Relaxed surfaces of Ca6Zn2O (P21/c)

Miller indices refer to the conventional cell with roughly a = 6.9 Å, b = 7.4 Å, c = 11.8 Å, beta = 123.5°. A slab's termination, or an adsorbate's site, needn't be the most stable one. Unless it was free, the lattice is the bulk crystal's, which may come from another functional.

A (10-4) slab (36 Ca, 6 O and 12 Zn atoms), relaxed in RPBE:
54
Lattice="7.5503 0 0 0 23.4426 0 0 0 22.6297" pbc="T T F"
Zn 4.594 3.225 7.728
Zn 6.732 14.946 7.728
Ca 7.448 4.511 7.771
Ca 3.878 16.232 7.771
Ca 6.339 8.775 7.998
Ca 4.987 20.496 7.998
Ca 5.849 0.324 8.343
Ca 5.477 12.045 8.343
Ca 2.145 9.54 8.355
Ca 1.63 21.261 8.355
O 0.067 10.784 8.564
O 3.708 22.505 8.564
Ca 2.501 1.151 8.735
Ca 1.274 12.873 8.735
Ca 3.617 5.984 8.942
Ca 0.158 17.705 8.942
Zn 0.696 6.91 9.414
Zn 3.08 18.631 9.414
Zn 4.452 9.418 10.407
Zn 6.874 21.139 10.407
Ca 5.143 3.318 10.75
Ca 6.182 15.039 10.75
Ca 7.406 10.411 10.919
Ca 3.92 22.132 10.919
Ca 1.608 4.161 11.17
Ca 2.167 15.882 11.17
O 3.775 5.431 11.315
O 0 17.152 11.315
Ca 5.943 6.701 11.459
Ca 5.383 18.422 11.459
Ca 0.145 0.451 11.711
Ca 3.631 12.172 11.711
Ca 2.407 7.544 11.879
Ca 1.368 19.265 11.879
Zn 3.099 1.444 12.223
Zn 0.676 13.165 12.223
Zn 6.855 3.952 13.216
Zn 4.471 15.673 13.216
Ca 3.933 4.878 13.688
Ca 7.392 16.599 13.688
Ca 5.049 9.71 13.894
Ca 6.277 21.432 13.894
O 7.483 0.078 14.066
O 3.842 11.799 14.066
Ca 5.405 1.322 14.275
Ca 1.702 10.538 14.287
Ca 5.921 13.043 14.275
Ca 2.073 22.259 14.287
Ca 1.212 2.087 14.632
Ca 2.564 13.808 14.632
Ca 0.102 6.351 14.859
Zn 2.957 7.637 14.901
Ca 3.673 18.072 14.859
Zn 0.818 19.358 14.901

A (10-4) slab with H added as an adsorbate (36 Ca, 1 H, 6 O and 12 Zn atoms), relaxed in RPBE with the first 30 atoms held:
55
Lattice="7.5503 0 0 0 23.4426 0 0 0 22.6297" pbc="T T F"
Zn 4.594 3.225 6.478
Ca 7.448 4.511 6.521
Zn 6.732 14.946 6.478
Ca 3.878 16.232 6.521
Ca 6.339 8.775 6.748
Ca 4.987 20.496 6.748
Ca 5.849 0.324 7.093
Ca 2.145 9.54 7.105
Ca 5.477 12.045 7.093
Ca 1.63 21.261 7.105
O 0.067 10.784 7.314
O 3.708 22.505 7.314
Ca 2.501 1.151 7.485
Ca 1.274 12.873 7.485
Ca 3.617 5.984 7.692
Ca 0.158 17.705 7.692
Zn 0.696 6.91 8.164
Zn 3.08 18.631 8.164
Zn 4.452 9.418 9.157
Zn 6.874 21.139 9.157
Ca 5.143 3.318 9.5
Ca 6.182 15.039 9.5
Ca 7.406 10.411 9.669
Ca 3.92 22.132 9.669
Ca 1.608 4.161 9.92
Ca 2.167 15.882 9.92
O 3.775 5.431 10.065
O 0 17.152 10.065
Ca 5.943 6.701 10.209
Ca 5.383 18.422 10.209
Ca 0.136 0.464 10.473
Ca 3.631 12.107 10.489
Ca 1.369 19.262 10.63
Ca 2.388 7.562 10.659
Zn 0.722 13.175 10.907
Zn 3.103 1.439 10.984
Zn 6.831 3.853 11.927
Zn 4.471 15.718 11.997
Ca 3.92 4.869 12.436
Ca 7.425 16.581 12.444
Ca 6.277 21.423 12.64
O 4.091 12.009 12.728
O 7.489 0.056 12.832
Ca 4.778 9.845 12.921
Ca 2.068 22.245 13.039
Ca 5.397 1.302 13.057
Ca 6.088 12.987 13.08
Ca 0.943 10.163 13.29
Ca 1.211 2.059 13.397
Ca 2.649 13.609 13.373
Ca 0.052 6.142 13.64
Ca 3.685 18.121 13.632
Zn 2.787 7.57 13.713
Zn 0.804 19.349 13.659
H 6.5 10.883 13.987

A (10-4) slab with H added as an adsorbate (36 Ca, 1 H, 6 O and 12 Zn atoms), relaxed in RPBE with the first 30 atoms held:
55
Lattice="7.5503 0 0 0 23.4426 0 0 0 22.6297" pbc="T T F"
Zn 4.594 3.225 6.478
Ca 7.448 4.511 6.521
Zn 6.732 14.946 6.478
Ca 3.878 16.232 6.521
Ca 6.339 8.775 6.748
Ca 4.987 20.496 6.748
Ca 5.849 0.324 7.093
Ca 2.145 9.54 7.105
Ca 5.477 12.045 7.093
Ca 1.63 21.261 7.105
O 0.067 10.784 7.314
O 3.708 22.505 7.314
Ca 2.501 1.151 7.485
Ca 1.274 12.873 7.485
Ca 3.617 5.984 7.692
Ca 0.158 17.705 7.692
Zn 0.696 6.91 8.164
Zn 3.08 18.631 8.164
Zn 4.452 9.418 9.157
Zn 6.874 21.139 9.157
Ca 5.143 3.318 9.5
Ca 6.182 15.039 9.5
Ca 7.406 10.411 9.669
Ca 3.92 22.132 9.669
Ca 1.608 4.161 9.92
Ca 2.167 15.882 9.92
O 3.775 5.431 10.065
O 0 17.152 10.065
Ca 5.943 6.701 10.209
Ca 5.383 18.422 10.209
Ca 3.628 12.177 10.469
Ca 0.126 0.418 10.561
Ca 2.408 7.533 10.635
Ca 1.402 19.334 10.671
Zn 0.661 13.157 10.976
Zn 3.144 1.555 11.419
Zn 6.97 3.951 12.032
Zn 4.483 15.604 11.953
Ca 4.086 4.909 12.398
Ca 7.385 16.651 12.437
Ca 5.028 9.696 12.631
Ca 5.974 21.205 12.604
O 7.065 23.101 12.603
O 3.82 11.774 12.824
Ca 1.687 10.511 13.038
Ca 5.918 13.026 13.055
Ca 2.54 13.78 13.392
Ca 5.908 1.329 13.503
Ca 1.516 22.712 13.546
Ca 0.034 6.508 13.612
Ca 3.598 17.889 13.649
Zn 2.979 7.569 13.7
Zn 0.851 19.448 13.716
Ca 1.611 2.84 13.926
H 0.517 1.088 14.746

A (10-4) slab with OH added as an adsorbate (36 Ca, 1 H, 7 O and 12 Zn atoms), relaxed in RPBE with the first 30 atoms held:
56
Lattice="7.5503 0 0 0 23.4426 0 0 0 22.6297" pbc="T T F"
Zn 4.594 3.225 6.478
Ca 7.448 4.511 6.521
Zn 6.732 14.946 6.478
Ca 3.878 16.232 6.521
Ca 6.339 8.775 6.748
Ca 4.987 20.496 6.748
Ca 5.849 0.324 7.093
Ca 2.145 9.54 7.105
Ca 5.477 12.045 7.093
Ca 1.63 21.261 7.105
O 0.067 10.784 7.314
O 3.708 22.505 7.314
Ca 2.501 1.151 7.485
Ca 1.274 12.873 7.485
Ca 3.617 5.984 7.692
Ca 0.158 17.705 7.692
Zn 0.696 6.91 8.164
Zn 3.08 18.631 8.164
Zn 4.452 9.418 9.157
Zn 6.874 21.139 9.157
Ca 5.143 3.318 9.5
Ca 6.182 15.039 9.5
Ca 7.406 10.411 9.669
Ca 3.92 22.132 9.669
Ca 1.608 4.161 9.92
Ca 2.167 15.882 9.92
O 3.775 5.431 10.065
O 0 17.152 10.065
Ca 5.943 6.701 10.209
Ca 5.383 18.422 10.209
Ca 0.135 0.462 10.474
Ca 3.632 12.112 10.478
Ca 1.37 19.263 10.629
Ca 2.397 7.562 10.656
Zn 0.705 13.167 10.91
Zn 3.102 1.44 10.985
Zn 6.831 3.845 11.926
Zn 4.474 15.729 11.995
Ca 3.926 4.87 12.441
Ca 7.423 16.588 12.447
Ca 6.28 21.423 12.645
O 4.079 12.03 12.712
O 7.489 0.054 12.834
Ca 4.784 9.872 12.942
Ca 2.074 22.241 13.04
Ca 5.395 1.299 13.059
Ca 6.076 12.992 13.11
Ca 0.969 10.164 13.3
Ca 2.65 13.64 13.347
Ca 1.211 2.052 13.402
Ca 0.09 6.118 13.63
Ca 3.685 18.119 13.637
Zn 2.811 7.585 13.717
Zn 0.81 19.352 13.662
O 6.55 10.875 14.202
H 6.441 10.82 15.169

A (10-4) slab (36 Ca, 6 O and 12 Zn atoms), relaxed in RPBE with the first 30 atoms held:
54
Lattice="7.5503 0 0 0 23.4426 0 0 0 22.6297" pbc="T T F"
Zn 4.594 3.225 6.478
Ca 7.448 4.511 6.521
Zn 6.732 14.946 6.478
Ca 3.878 16.232 6.521
Ca 6.339 8.775 6.748
Ca 4.987 20.496 6.748
Ca 5.849 0.324 7.093
Ca 2.145 9.54 7.105
Ca 5.477 12.045 7.093
Ca 1.63 21.261 7.105
O 0.067 10.784 7.314
O 3.708 22.505 7.314
Ca 2.501 1.151 7.485
Ca 1.274 12.873 7.485
Ca 3.617 5.984 7.692
Ca 0.158 17.705 7.692
Zn 0.696 6.91 8.164
Zn 3.08 18.631 8.164
Zn 4.452 9.418 9.157
Zn 6.874 21.139 9.157
Ca 5.143 3.318 9.5
Ca 6.182 15.039 9.5
Ca 7.406 10.411 9.669
Ca 3.92 22.132 9.669
Ca 1.608 4.161 9.92
Ca 2.167 15.882 9.92
O 3.775 5.431 10.065
O 0 17.152 10.065
Ca 5.943 6.701 10.209
Ca 5.383 18.422 10.209
Ca 0.142 0.456 10.462
Ca 3.646 12.131 10.484
Ca 2.407 7.54 10.634
Ca 1.374 19.274 10.627
Zn 0.735 13.172 10.918
Zn 3.098 1.444 10.977
Zn 6.844 3.932 11.956
Zn 4.461 15.707 11.987
Ca 3.922 4.859 12.435
Ca 7.424 16.607 12.436
Ca 6.277 21.432 12.641
O 7.483 0.079 12.821
Ca 4.863 9.789 12.758
O 4.115 11.955 12.769
Ca 5.4 1.315 13.035
Ca 6.057 13.09 13.006
Ca 2.073 22.261 13.039
Ca 1.197 10.207 13.179
Ca 1.203 2.08 13.386
Ca 2.647 13.612 13.39
Ca 0.031 6.296 13.644
Ca 3.68 18.111 13.624
Zn 2.882 7.578 13.692
Zn 0.814 19.369 13.654

A (10-4) slab (48 Ca, 8 O and 16 Zn atoms, net moment 1.8 μB), relaxed in r2SCAN+rVV10:
72
Lattice="7.2355 0 0 0 22.7886 0 0 0 25.4934" pbc="T T F"
Ca 3.704 5.097 7.777
Ca 7.149 16.491 7.777
Ca 4.863 9.281 7.88
Ca 5.99 20.676 7.88
Zn 6.508 3.896 8.013
Zn 4.345 15.29 8.013
Ca 1.585 9.968 8.13
Ca 2.033 21.362 8.13
Ca 5.264 1.099 8.356
Ca 5.589 12.493 8.356
O 3.561 11.202 8.452
O 0.057 22.596 8.452
Ca 1.29 1.829 8.747
Ca 2.327 13.223 8.747
Ca 0.154 6.602 8.969
Ca 3.464 17.996 8.969
Zn 3.002 7.474 9.365
Zn 0.616 18.869 9.365
Zn 6.707 9.961 10.274
Zn 4.146 21.356 10.274
Ca 3.722 10.732 10.726
Ca 7.132 22.127 10.726
Ca 5.854 4.061 10.925
Ca 4.999 15.455 10.925
Ca 2.034 4.758 11.183
Ca 1.584 16.152 11.183
O 7.222 6.094 11.371
Ca 5.146 7.319 11.415
O 3.631 17.488 11.371
Ca 5.708 18.713 11.415
Ca 3.491 1.187 11.73
Ca 0.127 12.581 11.73
Ca 1.305 8.068 11.813
Ca 2.312 19.462 11.813
Zn 0.523 2.003 12.012
Zn 3.095 13.398 12.012
Zn 4.141 4.87 13.482
Zn 6.713 16.265 13.482
Ca 5.93 10.2 13.68
Ca 4.923 21.595 13.68
Ca 7.108 5.687 13.763
Ca 3.745 17.081 13.763
O 3.605 0.78 14.123
Ca 2.09 10.949 14.079
O 0.013 12.174 14.123
Ca 1.528 22.344 14.079
Ca 5.651 2.116 14.311
Ca 5.202 13.51 14.311
Ca 2.236 2.813 14.568
Ca 1.381 14.207 14.568
Ca 3.514 7.536 14.768
Ca 0.104 18.93 14.768
Zn 0.528 8.307 15.22
Zn 3.09 19.701 15.22
Zn 4.234 10.794 16.129
Zn 6.62 22.188 16.129
Ca 3.772 0.272 16.524
Ca 7.081 11.666 16.524
Ca 4.908 5.045 16.746
Ca 5.945 16.439 16.746
O 3.675 7.066 17.041
O 7.179 18.46 17.041
Ca 1.646 5.775 17.138
Ca 1.972 17.169 17.138
Ca 5.651 8.3 17.364
Ca 5.202 19.694 17.364
Zn 2.89 2.978 17.481
Zn 0.728 14.372 17.481
Ca 2.373 8.987 17.613
Ca 1.245 20.381 17.613
Ca 0.087 1.777 17.717
Ca 3.531 13.171 17.717

A (010) slab (24 Ca, 4 O and 8 Zn atoms), relaxed in r2SCAN+rVV10:
36
Lattice="6.7636 0 0 -0.226 9.9185 0 0 0 28.9073" pbc="T T F"
Ca 3.971 4.806 7.766
Ca 4.665 0.168 7.917
Ca 0.551 2.264 8.698
Ca 6.565 7.656 8.886
O 6.719 0.081 9.122
Zn 3.647 7.39 9.498
Zn 3.547 2.454 9.597
Ca 1.774 9.648 10.427
Ca 1.876 5.22 10.725
Ca 5.547 0.412 11.13
Ca 5.152 4.575 11.243
Zn -0.026 7.433 12.041
Ca 2.676 2.577 12.569
O 3.165 4.924 12.709
Ca 3.76 7.305 12.718
Zn 6.463 2.541 13.17
Ca 1.195 5.4 14.039
Ca 0.926 9.46 14.181
Ca 4.421 4.501 14.726
Ca 4.69 0.441 14.869
Zn 2.968 7.501 15.737
Ca 0.491 2.345 16.189
O 6.434 9.883 16.198
Ca 5.945 7.536 16.338
Zn 3.469 2.474 16.867
Ca 1.657 9.534 17.664
Ca 2.052 5.371 17.777
Ca 5.371 0.261 18.183
Ca 5.268 4.689 18.48
Zn 0.052 7.414 19.31
Zn 0.378 2.43 19.409
O 3.224 5.041 19.786
Ca 3.296 2.697 20.021
Ca 3.82 7.223 20.209
Ca 1.171 5.128 20.99
Ca 0.477 9.765 21.142

A (21-1) slab (48 Ca, 8 O and 16 Zn atoms, net moment 0.9 μB), relaxed in r2SCAN+rVV10 with the first 31 atoms held:
72
Lattice="12.2793 0 0 -3.6278 13.4279 0 0 0 26.3773" pbc="T T F"
Ca 5.361 0.546 11.148
Zn 4.605 5.088 11.272
Ca 4.016 8.201 11.53
Ca 10.769 1.511 11.745
Zn 2.115 11 11.739
Ca 10.601 4.945 11.88
Ca 8.62 11.46 11.996
O 0.125 3.327 12.064
Ca 0.281 8.621 12.132
O -1.689 10.041 12.064
Ca 1.927 1.708 12.247
Ca 1.759 5.142 12.382
Zn 6.786 9.081 12.388
Ca 4.885 11.88 12.597
Zn 7.923 1.565 12.855
Ca 7.167 6.107 12.98
Ca -0.503 11.711 13.398
Ca 5.14 3.319 13.674
Ca 9.749 8.923 14.092
Zn 0.342 0.037 14.216
Ca -0.248 3.151 14.474
Zn 10.131 5.95 14.683
Ca 2.878 9.888 14.689
Ca 2.71 13.322 14.824
Ca 4.356 6.41 14.94
O 6.326 4.99 15.008
O 4.512 11.704 15.008
Ca 8.296 3.57 15.076
Ca 6.315 10.086 15.191
Ca 9.775 0.091 15.326
Zn 2.522 4.03 15.332
Ca -0.761 8.73 7.507
Ca 1.055 13.35 7.848
Ca 9.84 5.365 8.197
Ca 8.358 13.315 8.4
Zn 8.926 10.262 8.502
Ca 2.742 6.643 8.808
Ca 7.958 0.328 8.914
Ca 2.669 10.029 8.929
Zn 10.06 2.478 9.03
O 5.944 1.398 9.114
Ca 4.323 3.053 9.06
Ca 6.13 6.839 9.237
O 4.327 8.387 9.245
Ca 6.019 10.157 9.441
Zn 2.341 0.716 9.59
Ca 0.553 3.464 9.629
Zn -0.138 6.755 9.781
Ca -0.836 11.155 10.107
Ca 7.414 3.357 10.384
Ca 9.376 8.323 10.688
Ca 0.642 6.951 15.416
Ca 2.969 1.158 15.923
Zn 0.041 10.141 15.991
Ca 7.51 6.742 16.265
Ca -2.699 11.675 16.724
Ca 5.56 3.993 17.075
Zn 4.496 8.283 17.156
Zn 6.142 1.05 17.417
Ca 4.06 11.601 17.42
Ca -1.042 4.838 17.556
O -1.524 13.389 17.615
O 0.376 6.757 17.746
Ca -1.615 8.08 17.757
Ca 2.233 5.386 17.999
Zn 6.881 12.456 18.061
Ca 0.457 1.275 18.18
Ca 1.682 8.686 18.201
Ca 0.315 12.385 18.236
Zn 8.392 4.859 18.339
Ca 8.802 1.743 18.614
Ca 6.779 9.392 18.828

A (012) slab (36 Ca, 6 O and 12 Zn atoms, net moment 1.4 μB), relaxed in r2SCAN+rVV10 with the first 20 atoms held:
54
Lattice="6.7636 0 0 -0.226 17.5439 0 0 0 26.9708" pbc="T T F"
Ca 4.759 11.105 11.28
Ca 1.2 9.941 11.601
Ca 4.695 1.651 11.931
Zn 0.26 7.075 12.084
Ca 2.666 16.279 12.218
O 0 11.936 12.406
Ca 4.098 7.594 12.594
Zn 6.504 16.798 12.727
Ca 2.295 4.678 12.881
Ca 5.563 13.931 13.211
Ca 2.005 12.768 13.532
Ca 5.499 4.798 14.081
Zn 3.235 10.063 14.123
Ca 6.161 10.726 14.424
Ca 0.829 1.571 14.478
O 3.495 6.149 14.451
Zn 3.754 2.234 14.779
Ca 1.49 7.499 14.821
Ca 4.759 17.073 15.37
Ca 1.2 15.91 15.691
Ca 1.021 4.113 7.68
Ca 5.182 13.572 7.689
Zn 0.376 0.976 8.096
Ca 2.67 10.798 8.251
Ca 4.08 1.657 8.482
O 0.266 5.945 8.629
Ca 5.793 7.817 8.716
Zn 6.273 10.87 8.666
Ca 2.119 16.168 8.785
Ca 2.104 6.806 9.56
Ca 5.315 16.418 10.014
Zn 3.136 4.003 10.11
O 3.514 0.147 10.328
Ca 5.989 4.83 10.322
Ca 0.653 13.16 10.439
Zn 3.654 13.76 10.383
Ca 1.482 1.517 10.703
Ca 4.71 7.595 16.014
Ca 2.774 4.71 16.274
Zn 0.46 13.009 16.333
O 0.208 0.387 16.603
Ca 4.248 13.581 16.559
Zn 6.562 5.239 16.888
Ca 2.408 10.604 17.015
Ca 5.687 2.328 17.204
Ca 2.197 1.267 17.682
Zn 3.188 16.121 17.967
O 3.622 12.131 18.124
Ca 5.465 11.047 18.545
Ca 6.183 16.53 18.493
Ca 0.979 7.437 18.647
Zn 4.019 8.249 18.768
Ca 2.107 13.415 19.022
Ca 4.634 5.314 19.307

A (12-1) slab (48 Ca, 8 O and 16 Zn atoms, net moment 0.3 μB), relaxed in r2SCAN+rVV10 with the first 28 atoms held:
72
Lattice="9.9211 0 0 0.3082 15.3376 0 0 0 27.5533" pbc="T T F"
Ca 5.683 10.708 11.703
Zn 2.703 9.035 11.877
Ca 7.372 0.763 12.044
Ca 9.725 10.79 11.967
Ca 9.584 3.922 12.175
Ca 5.542 3.656 12.253
O 5.038 1.274 12.479
Ca 4.842 14.23 12.705
Ca 0.799 13.964 12.783
Ca 2.703 1.786 12.914
Ca 0.658 7.096 12.991
Zn 7.68 8.851 13.081
Ca 4.701 7.179 13.255
Zn 2.643 4.705 13.664
Ca 2.643 11.279 13.89
O 0.308 11.924 14.074
Ca 7.895 12.57 14.258
Zn 7.587 3.806 14.484
Ca 5.529 1.332 14.892
Zn 2.857 14.997 15.067
Ca 9.571 1.415 15.157
Ca 7.526 6.725 15.234
Ca 5.696 9.618 15.443
Ca 9.738 9.885 15.365
O 5.192 7.237 15.669
Ca 4.688 4.855 15.895
Ca 0.645 4.589 15.973
Ca 2.857 7.748 16.104
Ca 2.029 0.043 7.474
Ca 7.861 0.91 7.806
O 9.841 0.026 8.125
Zn 7.466 7.145 8.28
Ca 5.498 4.537 8.375
Ca 9.652 4.76 8.712
Zn 2.587 3.061 8.81
Ca 7.445 10.19 8.861
Ca 5.59 13.01 9.016
Ca 9.792 13.359 9.03
Ca 4.653 8.344 9.38
O 5.228 10.674 9.422
Ca 0.57 7.984 9.644
Ca 2.905 11.208 9.748
Ca 0.481 1.221 10.004
Zn 7.54 3.004 9.978
Ca 4.616 1.199 10.06
Zn 2.862 14.139 10.347
Ca 2.505 5.34 10.759
O 0.175 5.981 10.874
Ca 7.704 6.543 11.074
Zn 7.703 13.158 11.228
Ca 0.845 13.056 16.153
Zn 7.851 14.862 16.339
Ca 4.849 13.227 16.373
Zn 2.918 10.72 16.854
Ca 2.549 1.919 17.066
O 0.157 2.417 17.261
Ca 7.692 2.786 17.294
Zn 7.799 9.652 17.819
Zn 2.634 5.5 18.14
Ca 5.521 7.411 18.065
Ca 7.65 12.608 18.267
Zn 7.533 5.311 18.431
Ca 9.723 7.269 18.386
Ca 9.746 0.393 18.504
O 5.339 13.173 18.686
Ca 5.619 0.127 18.841
Ca 0.858 10.67 19.008
Ca 4.948 10.927 19.074
Ca 0.468 3.626 19.316
Ca 3.127 13.7 19.27
Ca 4.795 3.885 19.59
Zn 2.805 1.377 19.871

A (21-2) slab (48 Ca, 8 O and 16 Zn atoms, net moment 0.2 μB), relaxed in r2SCAN+rVV10 with the first 30 atoms held:
72
Lattice="9.9211 0 0 0.1541 15.9729 0 0 0 26.6767" pbc="T T F"
Ca 2.857 14.275 11.287
Ca 0.658 9.063 11.467
Ca 2.489 2.456 11.629
Ca 4.701 8.971 11.728
Zn 2.703 11.283 11.737
Ca 5.542 0.196 11.878
Ca 9.584 0.456 11.975
O 0.154 2.863 12.164
Ca 0.645 5.269 12.352
Ca 4.688 5.529 12.449
Zn 7.68 10.415 12.591
Ca 5.683 12.727 12.599
Ca 7.741 3.269 12.698
Ca 9.725 12.635 12.86
Ca 7.526 7.422 13.041
Zn 2.643 0.191 13.636
O 5.192 7.571 13.695
Zn 7.741 14.952 13.754
Ca 2.857 7.72 14.35
Ca 0.658 2.508 14.53
Ca 2.643 11.874 14.692
Ca 4.701 2.416 14.791
Zn 2.703 4.728 14.8
Ca 5.696 9.614 14.941
Ca 9.738 9.873 15.038
O 0.308 12.28 15.227
Ca 0.799 14.687 15.415
Ca 4.842 14.947 15.512
Zn 7.68 3.86 15.654
Ca 5.683 6.172 15.662
Zn 7.562 12.739 7.826
Ca 9.474 15.62 7.814
O 4.791 4.737 8.098
Ca 2.738 4.469 8.204
Zn 2.271 14.379 8.359
Ca 2.371 9.02 8.6
Ca 5.128 15.423 8.593
Ca 5.475 6.645 8.692
Ca 9.631 7.021 8.97
Zn 2.004 0.825 9.125
Ca 5.883 3.298 9.204
O 0.18 9.375 9.231
Ca 0.642 11.837 9.158
Ca 4.635 12.155 9.318
Ca 7.82 9.92 9.539
Zn 7.513 0.915 9.796
Ca 9.588 3.132 9.816
Ca 7.604 13.901 10.36
Zn 2.576 6.665 10.455
Zn 7.625 5.594 10.712
O 5.256 14.084 10.666
Ca 7.854 12.575 15.632
Ca 9.676 6.145 15.812
Ca 7.517 0.747 16.245
Zn 2.833 9.6 16.686
O 5.163 1.118 16.897
Zn 7.728 8.687 17.037
Ca 2.784 1.348 17.285
Ca 0.809 12.002 17.552
Zn 2.738 14.369 17.735
Ca 2.537 5.336 17.756
Ca 4.666 12.056 17.88
Ca 5.77 3.151 17.99
Ca 9.626 3.491 18.05
O 0.252 5.853 18.067
Zn 7.65 13.718 18.241
Ca 0.787 8.191 18.379
Ca 4.838 8.39 18.568
Ca 8 6.265 18.787
Ca 5.481 15.685 18.85
Ca 9.99 15.416 19.096
Ca 7.782 10.738 19.25

A (012) slab (36 Ca, 6 O and 12 Zn atoms, net moment 0.2 μB), relaxed in r2SCAN+rVV10 with the first 18 atoms held:
54
Lattice="6.7636 0 0 -0.226 17.5439 0 0 0 26.7423" pbc="T T F"
Ca 5.499 4.798 11.601
Zn 3.235 10.063 11.643
Ca 6.161 10.726 11.943
Ca 0.829 1.571 11.998
O 3.495 6.149 11.97
Zn 3.754 2.234 12.298
Ca 1.49 7.499 12.34
Ca 4.759 17.073 12.889
Ca 1.2 15.91 13.21
Ca 4.695 7.619 13.54
Zn 0.26 13.043 13.694
Ca 2.892 4.703 13.827
O 0.226 0.361 14.016
Ca 4.098 13.562 14.204
Zn -0.034 5.222 14.337
Ca 2.295 10.646 14.491
Ca 5.789 2.356 14.821
Ca 2.231 1.193 15.142
Ca 4.794 16.535 7.417
Ca 6.63 5.067 7.777
Ca 1.744 1.491 7.95
Zn 3.478 4.396 8.014
Ca 0.617 13.399 7.998
O 3.551 0.33 8.311
Zn 3.635 13.858 8.497
Ca 4.795 11.16 8.817
Ca 1.233 9.985 9.139
Ca 4.83 1.817 9.408
Zn 0.241 7.15 9.804
O 0.032 11.942 9.871
Ca 2.618 16.405 9.857
Ca 4.01 7.465 9.968
Zn 6.405 16.825 10.107
Ca 2.193 4.636 10.59
Ca 5.587 13.979 10.814
Ca 2.051 12.774 11.084
Ca 5.481 10.772 15.699
Ca 0.933 7.559 15.963
Zn 3.12 16.048 15.974
Ca 6.1 16.707 15.994
O 3.485 12.123 16.07
Ca 1.461 13.43 16.367
Zn 3.841 8.185 16.472
Ca 5.127 5.515 17.031
Ca 1.403 4.336 17.313
Ca 4.668 13.691 17.62
Zn 0.773 1.404 17.776
O 0.402 6.484 17.948
Ca 2.898 10.692 17.967
Ca 4.329 1.582 18.213
Zn -0.102 11.409 18.292
Ca 5.929 8.384 18.748
Ca 1.637 16.23 18.719
Ca 2.259 7.075 19.084

A (211) slab (60 Ca, 10 O and 20 Zn atoms, net moment 0.9 μB), relaxed in r2SCAN+rVV10 with the first 34 atoms held:
90
Lattice="13.9093 0 0 4.3487 15.3703 0 0 0 26.5358" pbc="T T F"
Ca 5.676 11.622 11.199
Ca 4.647 4.267 11.456
Zn 7.617 4.981 11.524
Ca 12.653 12.702 11.491
Zn 13.974 4.07 11.884
Ca 11.254 9.52 12.029
Ca 12.774 1.298 12.125
Ca 9.295 12.334 12.14
Ca 16.397 12.559 12.051
Ca 5.672 1.072 12.215
Ca 10.815 4.111 12.236
Zn 8.095 9.562 12.381
Zn 14.452 8.65 12.742
Ca 9.416 0.93 12.774
Ca 3.513 9.364 12.81
Ca 2.484 2.01 13.066
O 4.372 11.627 13.268
O 11.327 11.627 13.268
Ca 1.912 5.874 13.469
Ca 5.232 13.89 13.726
Ca 8.889 6.954 13.762
Zn 8.202 14.604 13.794
Zn 14.559 13.693 14.154
Ca 7.49 3.773 14.3
Ca 12.634 6.812 14.321
Ca 5.531 6.586 14.41
Ca 13.359 10.921 14.396
Ca 6.257 10.695 14.485
Ca 11.4 13.734 14.507
Zn 4.331 3.814 14.652
Zn 10.689 2.903 15.012
Ca 10.001 10.553 15.044
Ca 13.658 3.617 15.08
Ca 16.978 11.633 15.337
Ca 0.694 0.255 7.686
Ca 5.218 8.31 7.671
Ca 12.118 7.894 7.849
Ca 7.442 5.756 8.171
Ca 3.606 12.141 8.303
Ca 10.539 13.272 8.497
Zn 4.497 5.169 8.616
O 7.215 7.965 8.826
Ca 7.938 10.173 8.765
Ca 5.141 1.969 8.885
O 13.957 7.767 9.031
Zn 10.468 5.274 9.092
Ca 12.274 2.935 9.274
Zn 10.973 10.413 9.326
Ca 2.137 6.989 9.428
Ca 2.03 3.096 9.746
Ca 14.334 9.866 9.727
Ca 15.034 15.163 9.661
Zn 3.646 9.691 9.844
Ca 8.777 2.715 9.907
Ca 9.205 7.568 10.175
Zn 11.828 15.353 10.187
Zn 4.234 14.449 10.313
Ca 7.329 15.093 10.533
Ca 13 6.58 10.681
Ca 5.972 7.692 10.794
O 10.794 1.869 10.914
O 3.824 1.995 10.911
O 14.481 5.889 15.624
O 7.512 6.015 15.622
Ca 12.333 0.192 15.742
Ca 5.305 1.304 15.855
Ca 15.326 8.161 16.003
Zn 4.511 8.805 16.223
Zn 10.826 7.901 16.349
Ca 9.1 0.316 16.361
Ca 9.529 5.169 16.629
Zn 5.099 13.563 16.692
Ca 2.366 4.788 16.79
Ca 8.32 13.388 16.809
Ca 7.62 8.091 16.875
Ca 2.259 0.895 17.108
Zn 11.681 12.841 17.21
Ca 6.032 4.949 17.261
Zn 7.838 2.61 17.444
O 4.348 0.117 17.505
Ca 13.164 5.915 17.651
O 15.439 15.289 17.71
Ca 14.716 13.081 17.771
Zn 13.809 2.715 17.92
Ca 12.115 9.982 18.039
Ca 5.139 11.114 18.232
Ca 10.863 2.128 18.365
Ca 10.536 15.36 18.687
Ca 3.702 7.629 18.85
Ca 17.436 14.944 18.865
